Relaxed structures from a DFT study of SiH2F2 adsorbed on Si-terminated hexagonal MoSi2(10-11)

They can include metastable forms and reference structures, such as a clean host or a free molecule. Learned potentials proposed many of the starting structures, and made any amorphous part.

A slab (F2H2Mo18Si43), relaxed in rev-vdW-DF2 with the first 27 atoms held:
65
Lattice="10.3614 0 0 -1.1248 10.3002 0 0 0 25" pbc="T T F"
Si 4.466 0.665 6
Si 9.451 2.389 6.018
Si 7.545 4.098 6
Si 2.169 5.822 6.018
Si 0.262 7.532 6
Si 5.248 9.255 6.018
Si 1.502 1.751 6.596
Si 4.58 5.184 6.596
Si 7.659 8.617 6.596
Si 7.383 1.099 7.139
Mo 5.476 2.832 7.148
Si 0.1 4.532 7.139
Mo 8.555 6.265 7.148
Si 3.179 7.965 7.139
Mo 1.273 9.699 7.148
Mo 9.818 0.487 7.717
Mo 2.536 3.92 7.717
Mo 5.614 7.354 7.717
Si 3.408 1.566 8.296
Mo 8.417 3.292 8.287
Si 6.487 4.999 8.296
Mo 1.134 6.726 8.287
Si -0.796 8.433 8.296
Mo 4.213 10.159 8.287
Si 0.491 2.657 8.839
Si 3.57 6.09 8.839
Si 6.649 9.524 8.839
Si 1.391 0.373 9.373
Si 6.364 2.105 9.431
Si 4.47 3.806 9.374
Si 9.443 5.538 9.431
Si 7.549 7.239 9.373
Si 2.161 8.972 9.429
Si 8.769 1.481 10.085
Si 1.486 4.914 10.084
Si 4.566 8.346 10.082
Mo 2.342 2.558 10.479
Mo 5.422 5.991 10.477
Mo 8.5 9.425 10.478
Si 4.274 0.842 10.588
Si 7.353 4.273 10.59
Si 0.071 7.707 10.588
Mo 6.703 0.191 11.181
Mo 9.782 3.625 11.182
Mo 2.5 7.059 11.179
Mo 5.259 3.054 11.615
Mo 8.338 6.488 11.614
Mo 1.056 9.92 11.612
Si 0.319 1.281 11.833
Si 3.395 4.715 11.833
Si 6.474 8.146 11.832
Si 7.658 2.406 12.233
Si 0.378 5.841 12.232
Si 3.456 9.273 12.225
Si 8.778 0.02 12.828
Si 3.226 1.735 12.826
Si 1.495 3.455 12.83
Si 6.305 5.174 12.826
Si 4.57 6.885 12.827
Si 9.384 8.602 12.82
F 1.311 7.222 15.366
F 3.204 8.98 15.474
H 0.801 9.658 15.685
Si 1.76 8.596 16.055
H 1.908 8.351 17.508

A slab (F2H2Mo18Si43), relaxed in rev-vdW-DF2 with the first 27 atoms held:
65
Lattice="10.3614 0 0 -1.1248 10.3002 0 0 0 25" pbc="T T F"
Si 4.466 0.665 6
Si 9.451 2.389 6.018
Si 7.545 4.098 6
Si 2.169 5.822 6.018
Si 0.262 7.532 6
Si 5.248 9.255 6.018
Si 1.502 1.751 6.596
Si 4.58 5.184 6.596
Si 7.659 8.617 6.596
Si 7.383 1.099 7.139
Mo 5.476 2.832 7.148
Si 0.1 4.532 7.139
Mo 8.555 6.265 7.148
Si 3.179 7.965 7.139
Mo 1.273 9.699 7.148
Mo 9.818 0.487 7.717
Mo 2.536 3.92 7.717
Mo 5.614 7.354 7.717
Si 3.408 1.566 8.296
Mo 8.417 3.292 8.287
Si 6.487 4.999 8.296
Mo 1.134 6.726 8.287
Si -0.796 8.433 8.296
Mo 4.213 10.159 8.287
Si 0.491 2.657 8.839
Si 3.57 6.09 8.839
Si 6.649 9.524 8.839
Si 1.391 0.373 9.374
Si 6.364 2.104 9.431
Si 4.471 3.806 9.373
Si 9.444 5.538 9.429
Si 7.549 7.24 9.372
Si 2.161 8.972 9.431
Si 8.768 1.482 10.086
Si 1.487 4.913 10.081
Si 4.565 8.348 10.086
Mo 2.343 2.558 10.477
Mo 5.422 5.991 10.478
Mo 8.5 9.425 10.478
Si 4.275 0.841 10.591
Si 7.354 4.273 10.589
Si 0.07 7.71 10.588
Mo 6.703 0.192 11.181
Mo 9.783 3.626 11.181
Mo 2.499 7.057 11.18
Mo 5.259 3.055 11.615
Mo 8.338 6.488 11.611
Mo 1.055 9.921 11.615
Si 0.317 1.281 11.834
Si 3.393 4.713 11.833
Si 6.477 8.148 11.832
Si 7.66 2.407 12.234
Si 0.377 5.84 12.224
Si 3.455 9.273 12.233
Si 8.779 0.02 12.83
Si 3.226 1.741 12.826
Si 1.491 3.452 12.828
Si 6.304 5.174 12.821
Si 4.572 6.889 12.828
Si 9.383 8.6 12.827
H 8.522 4 15.108
F 0.067 5.595 15.402
H 8.085 6.356 15.85
Si 8.964 5.168 15.907
F 9.109 4.709 17.431

A slab (F2H2Mo18Si43), relaxed in rev-vdW-DF2 with the first 27 atoms held:
65
Lattice="10.3614 0 0 -1.1248 10.3002 0 0 0 25" pbc="T T F"
Si 4.466 0.665 6
Si 9.451 2.389 6.018
Si 7.545 4.098 6
Si 2.169 5.822 6.018
Si 0.262 7.532 6
Si 5.248 9.255 6.018
Si 1.502 1.751 6.596
Si 4.58 5.184 6.596
Si 7.659 8.617 6.596
Si 7.383 1.099 7.139
Mo 5.476 2.832 7.148
Si 0.1 4.532 7.139
Mo 8.555 6.265 7.148
Si 3.179 7.965 7.139
Mo 1.273 9.699 7.148
Mo 9.818 0.487 7.717
Mo 2.536 3.92 7.717
Mo 5.614 7.354 7.717
Si 3.408 1.566 8.296
Mo 8.417 3.292 8.287
Si 6.487 4.999 8.296
Mo 1.134 6.726 8.287
Si -0.796 8.433 8.296
Mo 4.213 10.159 8.287
Si 0.491 2.657 8.839
Si 3.57 6.09 8.839
Si 6.649 9.524 8.839
Si 1.392 0.373 9.373
Si 6.365 2.105 9.429
Si 4.47 3.806 9.373
Si 9.443 5.538 9.431
Si 7.549 7.24 9.374
Si 2.161 8.971 9.431
Si 8.77 1.479 10.081
Si 1.486 4.915 10.085
Si 4.565 8.348 10.085
Mo 2.342 2.558 10.478
Mo 5.421 5.992 10.479
Mo 8.501 9.424 10.478
Si 4.275 0.841 10.588
Si 7.353 4.276 10.588
Si 0.071 7.707 10.59
Mo 6.704 0.193 11.18
Mo 9.782 3.624 11.18
Mo 2.499 7.059 11.182
Mo 5.26 3.054 11.612
Mo 8.338 6.488 11.615
Mo 1.056 9.921 11.615
Si 0.316 1.28 11.832
Si 3.398 4.714 11.833
Si 6.474 8.148 11.833
Si 7.66 2.407 12.224
Si 0.376 5.839 12.233
Si 3.457 9.275 12.233
Si 8.774 0.019 12.828
Si 3.227 1.736 12.821
Si 1.496 3.453 12.829
Si 6.305 5.169 12.825
Si 4.573 6.888 12.83
Si 9.384 8.607 12.826
F 5.577 0.431 15.37
F 7.441 2.22 15.468
H 5.026 2.863 15.656
Si 6 1.82 16.045
H 6.142 1.596 17.501

A slab (F2H2Mo18Si43), relaxed in rev-vdW-DF2 with the first 27 atoms held:
65
Lattice="10.3614 0 0 -1.1248 10.3002 0 0 0 25" pbc="T T F"
Si 4.466 0.665 6
Si 9.451 2.389 6.018
Si 7.545 4.098 6
Si 2.169 5.822 6.018
Si 0.262 7.532 6
Si 5.248 9.255 6.018
Si 1.502 1.751 6.596
Si 4.58 5.184 6.596
Si 7.659 8.617 6.596
Si 7.383 1.099 7.139
Mo 5.476 2.832 7.148
Si 0.1 4.532 7.139
Mo 8.555 6.265 7.148
Si 3.179 7.965 7.139
Mo 1.273 9.699 7.148
Mo 9.818 0.487 7.717
Mo 2.536 3.92 7.717
Mo 5.614 7.354 7.717
Si 3.408 1.566 8.296
Mo 8.417 3.292 8.287
Si 6.487 4.999 8.296
Mo 1.134 6.726 8.287
Si -0.796 8.433 8.296
Mo 4.213 10.159 8.287
Si 0.491 2.657 8.839
Si 3.57 6.09 8.839
Si 6.649 9.524 8.839
Si 1.391 0.373 9.373
Si 6.364 2.105 9.431
Si 4.47 3.806 9.374
Si 9.443 5.538 9.431
Si 7.549 7.239 9.373
Si 2.161 8.972 9.429
Si 8.769 1.481 10.086
Si 1.486 4.915 10.086
Si 4.566 8.346 10.081
Mo 2.342 2.559 10.478
Mo 5.422 5.991 10.477
Mo 8.5 9.425 10.478
Si 4.274 0.843 10.588
Si 7.353 4.274 10.591
Si 0.071 7.707 10.589
Mo 6.703 0.191 11.181
Mo 9.782 3.625 11.181
Mo 2.5 7.06 11.181
Mo 5.259 3.054 11.615
Mo 8.338 6.488 11.615
Mo 1.056 9.921 11.611
Si 0.32 1.281 11.832
Si 3.396 4.715 11.834
Si 6.472 8.146 11.833
Si 7.658 2.407 12.233
Si 0.377 5.841 12.234
Si 3.456 9.273 12.224
Si 8.776 0.022 12.828
Si 3.225 1.734 12.827
Si 1.497 3.453 12.83
Si 6.305 5.174 12.826
Si 4.57 6.885 12.828
Si 9.383 8.607 12.821
H 1.218 7.42 15.109
F 3.14 8.997 15.4
H 0.805 9.783 15.844
Si 1.672 8.586 15.905
F 1.81 8.131 17.431

A slab (F2H2Mo18Si43), relaxed in rev-vdW-DF2 with the first 27 atoms held:
65
Lattice="10.3614 0 0 -1.1248 10.3002 0 0 0 25" pbc="T T F"
Si 4.466 0.665 6
Si 9.451 2.389 6.018
Si 7.545 4.098 6
Si 2.169 5.822 6.018
Si 0.262 7.532 6
Si 5.248 9.255 6.018
Si 1.502 1.751 6.596
Si 4.58 5.184 6.596
Si 7.659 8.617 6.596
Si 7.383 1.099 7.139
Mo 5.476 2.832 7.148
Si 0.1 4.532 7.139
Mo 8.555 6.265 7.148
Si 3.179 7.965 7.139
Mo 1.273 9.699 7.148
Mo 9.818 0.487 7.717
Mo 2.536 3.92 7.717
Mo 5.614 7.354 7.717
Si 3.408 1.566 8.296
Mo 8.417 3.292 8.287
Si 6.487 4.999 8.296
Mo 1.134 6.726 8.287
Si -0.796 8.433 8.296
Mo 4.213 10.159 8.287
Si 0.491 2.657 8.839
Si 3.57 6.09 8.839
Si 6.649 9.524 8.839
Si 1.391 0.373 9.374
Si 6.364 2.104 9.431
Si 4.471 3.806 9.373
Si 9.444 5.539 9.429
Si 7.549 7.24 9.373
Si 2.161 8.972 9.431
Si 8.768 1.481 10.084
Si 1.487 4.913 10.082
Si 4.565 8.348 10.085
Mo 2.343 2.557 10.477
Mo 5.421 5.992 10.478
Mo 8.5 9.425 10.479
Si 4.274 0.84 10.59
Si 7.354 4.274 10.588
Si 0.071 7.709 10.588
Mo 6.703 0.192 11.182
Mo 9.783 3.626 11.179
Mo 2.5 7.057 11.18
Mo 5.26 3.054 11.614
Mo 8.338 6.487 11.612
Mo 1.055 9.921 11.615
Si 0.317 1.282 11.833
Si 3.395 4.713 11.832
Si 6.476 8.148 11.833
Si 7.66 2.408 12.232
Si 0.377 5.839 12.225
Si 3.454 9.273 12.233
Si 8.777 0.021 12.83
Si 3.226 1.74 12.826
Si 1.491 3.452 12.828
Si 6.306 5.169 12.82
Si 4.574 6.887 12.828
Si 9.383 8.602 12.826
F 8.592 3.806 15.36
F 0.114 5.575 15.473
H 8.068 6.239 15.684
Si 9.033 5.181 16.052
H 9.18 4.934 17.504
